Relaxed structures: In0.1875Ga0.8125Sb/In0.4375Ga0.5625Sb on In0.25Al0.75Sb(001)

Each layer is strained to the substrate's lattice, and an alloy is one quasirandom cell.

A superlattice of the two layers (Ga34In14Sb48), relaxed in r2SCAN:
96
Lattice="8.8459 0 0 0 8.8459 0 0 0 37.3659" pbc="T T T"
Ga 8.831 4.443 0.748
Ga 4.436 4.438 0.756
Ga 4.44 8.828 0.761
In 8.837 8.831 0.754
Sb 2.316 0 2.329
Sb 2.227 4.424 2.25
Sb 6.618 4.444 2.28
Sb 6.538 8.83 2.358
Ga 2.265 2.23 3.793
Ga 6.585 2.231 3.796
Ga 2.266 6.617 3.795
Ga 6.585 6.619 3.826
Sb 0.003 2.212 5.194
Sb 0.01 6.636 5.205
Sb 4.424 2.225 5.385
Sb 4.418 6.622 5.396
In 0.005 0.003 6.898
Ga 4.422 0.003 6.912
In 0.005 4.421 6.895
Ga 4.422 4.422 6.903
Sb 2.298 0.002 8.515
Sb 6.552 0.001 8.511
Sb 2.312 4.422 8.49
Sb 6.537 4.423 8.486
Ga 2.261 2.228 9.996
Ga 6.589 2.228 9.996
Ga 2.261 6.618 9.997
Ga 6.589 6.618 9.997
Sb 0.004 2.296 11.43
Sb 0.003 6.55 11.434
Sb 4.423 2.212 11.553
Sb 4.424 6.634 11.558
In 0.005 0.003 13.045
Ga 4.423 0.003 13.05
Ga 0.005 4.42 13.034
Ga 4.424 4.42 13.046
Sb 6.623 4.415 14.548
Sb 2.315 0.003 14.64
Sb 6.536 0.009 14.627
Sb 2.23 4.42 14.56
Ga 2.266 2.229 16.108
Ga 6.587 2.23 16.103
Ga 2.268 6.616 16.096
Ga 6.588 6.617 16.065
Sb 0.002 2.211 17.511
Sb 8.834 6.634 17.474
Sb 4.428 2.225 17.699
Sb 4.449 6.62 17.664
Ga 4.444 4.439 19.196
In 8.822 4.439 19.189
Ga 4.445 8.828 19.201
In 8.823 8.829 19.191
Sb 2.309 4.5 20.742
Sb 6.547 0.004 20.841
Sb 6.533 4.42 20.818
Sb 2.298 8.761 20.764
Ga 6.576 2.228 22.343
Ga 2.261 6.615 22.323
Ga 6.589 6.619 22.326
In 2.251 2.221 22.365
Sb -0.001 6.556 23.767
Sb 8.731 2.299 23.883
Sb 4.427 6.632 23.888
Sb 4.523 2.208 24.006
Ga 4.451 4.456 25.434
Ga 8.803 4.465 25.42
Ga 4.46 8.808 25.437
In 8.807 8.813 25.444
Sb 2.215 4.427 26.877
Sb 2.317 0.002 26.964
Sb 6.613 4.523 26.989
Sb 6.525 8.745 27.078
In 2.28 2.239 28.635
In 6.575 2.233 28.638
In 2.265 6.613 28.632
Ga 6.566 6.611 28.63
Sb 8.736 6.633 30.121
Sb 0.005 2.211 30.241
Sb 4.521 6.619 30.328
Sb 4.429 2.22 30.446
Ga 4.46 4.457 31.891
In 8.805 4.464 31.874
Ga 4.461 8.807 31.898
In 8.806 8.802 31.875
Sb 2.306 4.534 33.409
Sb 2.294 8.729 33.432
Sb 6.534 4.426 33.531
Sb 6.551 8.841 33.555
In 2.25 2.222 34.988
Ga 6.577 2.227 35.042
Ga 2.263 6.615 35.031
Ga 6.591 6.618 35.048
Sb 8.76 2.302 36.544
Sb 0.007 6.551 36.48
Sb 4.424 6.633 36.604
Sb 4.492 2.209 36.669
